Relaxed structures from a DFT study of SiH2Cl adsorbed on Rh(211)

They can include metastable forms and reference structures, such as a clean host or a free molecule. Learned potentials proposed many of the starting structures, and made any amorphous part.

A slab (ClH2Rh72Si), relaxed in rev-vdW-DF2 with the first 36 atoms held:
76
Lattice="10.4379 0 0 -2.0876 10.227 0 0 0 25" pbc="T T F"
Rh 9.394 0.852 6
Rh 7.307 2.557 6
Rh 5.219 4.261 6
Rh 3.131 5.966 6
Rh 1.044 7.67 6
Rh -1.044 9.375 6
Rh 3.479 0 6.778
Rh 1.392 1.704 6.778
Rh -0.696 3.409 6.778
Rh 7.654 5.114 6.778
Rh 5.567 6.818 6.778
Rh 3.479 8.523 6.778
Rh 5.915 0.852 7.556
Rh 3.827 2.557 7.556
Rh 1.74 4.261 7.556
Rh -0.348 5.966 7.556
Rh 8.002 7.67 7.556
Rh 5.915 9.375 7.556
Rh 0 0 8.334
Rh 8.35 1.704 8.334
Rh 6.263 3.409 8.334
Rh 4.175 5.114 8.334
Rh 2.088 6.818 8.334
Rh 0 8.523 8.334
Rh 2.436 0.852 9.112
Rh 0.348 2.557 9.112
Rh 8.698 4.261 9.112
Rh 6.611 5.966 9.112
Rh 4.523 7.67 9.112
Rh 2.436 9.375 9.112
Rh 6.959 0 9.89
Rh 4.871 1.704 9.89
Rh 2.783 3.409 9.89
Rh 0.696 5.114 9.89
Rh -1.392 6.818 9.89
Rh 6.959 8.523 9.89
Rh 9.382 0.837 10.661
Rh 7.293 2.543 10.655
Rh 5.206 4.252 10.658
Rh 3.123 5.957 10.659
Rh 1.034 7.655 10.658
Rh -1.056 9.359 10.659
Rh 1.379 1.689 11.388
Rh 9.724 3.39 11.393
Rh 7.629 5.097 11.399
Rh 5.547 6.803 11.41
Rh 3.461 8.504 11.398
Rh 1.379 10.201 11.397
Rh 5.926 0.836 12.194
Rh 3.832 2.552 12.179
Rh 1.741 4.262 12.177
Rh -0.356 5.97 12.182
Rh 7.99 7.675 12.19
Rh 5.906 9.374 12.213
Rh 0.002 0.014 13.023
Rh 8.358 1.705 13.026
Rh 6.267 3.407 13.035
Rh 4.174 5.111 13.046
Rh 2.083 6.817 13.045
Rh -0.006 8.528 13.036
Rh 2.42 0.849 13.689
Rh 0.343 2.552 13.693
Rh 8.697 4.247 13.691
Rh 6.615 5.938 13.697
Rh 2.406 9.369 13.689
Rh 4.477 7.632 13.76
Rh 4.813 1.68 14.409
Rh 2.745 3.366 14.416
Rh 0.665 5.066 14.416
Rh 9.042 6.753 14.42
Rh 6.909 0.035 14.486
Rh 7.03 8.46 14.506
Si 5.237 8.148 15.895
H 7.135 8.326 16.139
Cl 4.619 10.034 16.917
H 5.018 7.233 17.053

A slab (ClH2Rh72Si), relaxed in rev-vdW-DF2 with the first 36 atoms held:
76
Lattice="10.4379 0 0 -2.0876 10.227 0 0 0 25" pbc="T T F"
Rh 9.394 0.852 6
Rh 7.307 2.557 6
Rh 5.219 4.261 6
Rh 3.131 5.966 6
Rh 1.044 7.67 6
Rh -1.044 9.375 6
Rh 3.479 0 6.778
Rh 1.392 1.704 6.778
Rh -0.696 3.409 6.778
Rh 7.654 5.114 6.778
Rh 5.567 6.818 6.778
Rh 3.479 8.523 6.778
Rh 5.915 0.852 7.556
Rh 3.827 2.557 7.556
Rh 1.74 4.261 7.556
Rh -0.348 5.966 7.556
Rh 8.002 7.67 7.556
Rh 5.915 9.375 7.556
Rh 0 0 8.334
Rh 8.35 1.704 8.334
Rh 6.263 3.409 8.334
Rh 4.175 5.114 8.334
Rh 2.088 6.818 8.334
Rh 0 8.523 8.334
Rh 2.436 0.852 9.112
Rh 0.348 2.557 9.112
Rh 8.698 4.261 9.112
Rh 6.611 5.966 9.112
Rh 4.523 7.67 9.112
Rh 2.436 9.375 9.112
Rh 6.959 0 9.89
Rh 4.871 1.704 9.89
Rh 2.783 3.409 9.89
Rh 0.696 5.114 9.89
Rh -1.392 6.818 9.89
Rh 6.959 8.523 9.89
Rh 9.386 0.842 10.657
Rh 7.296 2.542 10.657
Rh 5.206 4.247 10.656
Rh 3.121 5.953 10.661
Rh 1.032 7.654 10.656
Rh -1.056 9.361 10.657
Rh 1.378 1.689 11.409
Rh 9.73 3.392 11.409
Rh 7.64 5.084 11.404
Rh 5.555 6.801 11.393
Rh 3.465 8.508 11.393
Rh 1.366 10.207 11.404
Rh 5.909 0.856 12.18
Rh 3.817 2.557 12.19
Rh 1.741 4.263 12.215
Rh -0.346 5.956 12.19
Rh 8.008 7.666 12.18
Rh 5.914 9.374 12.18
Rh 8.338 1.703 13.043
Rh 6.256 3.41 13.033
Rh 4.173 5.126 13.022
Rh 2.101 6.818 13.022
Rh 0.002 8.516 13.033
Rh 8.351 10.215 13.043
Rh 2.436 0.82 13.699
Rh 0.293 2.489 13.736
Rh 8.667 4.255 13.699
Rh 6.596 5.961 13.693
Rh 4.519 7.666 13.696
Rh 2.434 9.359 13.693
Rh 4.862 1.641 14.445
Rh 8.986 6.796 14.445
Rh 6.92 8.481 14.417
Rh 4.838 10.181 14.417
Rh 2.838 3.363 14.505
Rh 0.64 5.158 14.505
H 4.046 2.772 15.586
H -0.181 6.223 15.586
Si 0.951 3.295 15.804
Cl 0.455 2.688 17.7

A slab (ClH2Rh72Si), relaxed in rev-vdW-DF2 with the first 36 atoms held:
76
Lattice="10.4379 0 0 -2.0876 10.227 0 0 0 25" pbc="T T F"
Rh 9.394 0.852 6
Rh 7.307 2.557 6
Rh 5.219 4.261 6
Rh 3.131 5.966 6
Rh 1.044 7.67 6
Rh -1.044 9.375 6
Rh 3.479 0 6.778
Rh 1.392 1.704 6.778
Rh -0.696 3.409 6.778
Rh 7.654 5.114 6.778
Rh 5.567 6.818 6.778
Rh 3.479 8.523 6.778
Rh 5.915 0.852 7.556
Rh 3.827 2.557 7.556
Rh 1.74 4.261 7.556
Rh -0.348 5.966 7.556
Rh 8.002 7.67 7.556
Rh 5.915 9.375 7.556
Rh 0 0 8.334
Rh 8.35 1.704 8.334
Rh 6.263 3.409 8.334
Rh 4.175 5.114 8.334
Rh 2.088 6.818 8.334
Rh 0 8.523 8.334
Rh 2.436 0.852 9.112
Rh 0.348 2.557 9.112
Rh 8.698 4.261 9.112
Rh 6.611 5.966 9.112
Rh 4.523 7.67 9.112
Rh 2.436 9.375 9.112
Rh 6.959 0 9.89
Rh 4.871 1.704 9.89
Rh 2.783 3.409 9.89
Rh 0.696 5.114 9.89
Rh -1.392 6.818 9.89
Rh 6.959 8.523 9.89
Rh 9.382 0.843 10.658
Rh 7.298 2.548 10.659
Rh 5.209 4.246 10.658
Rh 3.12 5.95 10.659
Rh 1.032 7.655 10.661
Rh -1.058 9.361 10.655
Rh 1.367 1.688 11.399
Rh 9.723 3.395 11.41
Rh 7.636 5.095 11.398
Rh 5.554 6.792 11.397
Rh 3.466 8.507 11.388
Rh 1.373 10.208 11.393
Rh 5.916 0.853 12.177
Rh 3.819 2.561 12.182
Rh 1.727 4.265 12.189
Rh -0.357 5.965 12.213
Rh 8.014 7.653 12.195
Rh 5.92 9.37 12.179
Rh 8.35 1.702 13.045
Rh 6.259 3.408 13.045
Rh 4.169 5.119 13.036
Rh 2.089 6.832 13.023
Rh 0.008 8.523 13.026
Rh -2.083 10.225 13.035
Rh 2.435 0.838 13.691
Rh 0.352 2.529 13.698
Rh 6.581 5.96 13.689
Rh 4.508 7.667 13.689
Rh 2.431 9.37 13.693
Rh 8.652 4.224 13.76
Rh 4.84 1.656 14.415
Rh 2.78 3.344 14.42
Rh 6.901 8.498 14.408
Rh 4.833 10.184 14.417
Rh 0.767 5.051 14.506
Rh 8.996 6.852 14.486
Si 9.412 4.736 15.894
H 0.874 4.909 16.137
Cl 8.794 6.619 16.919
H 9.197 3.817 17.05
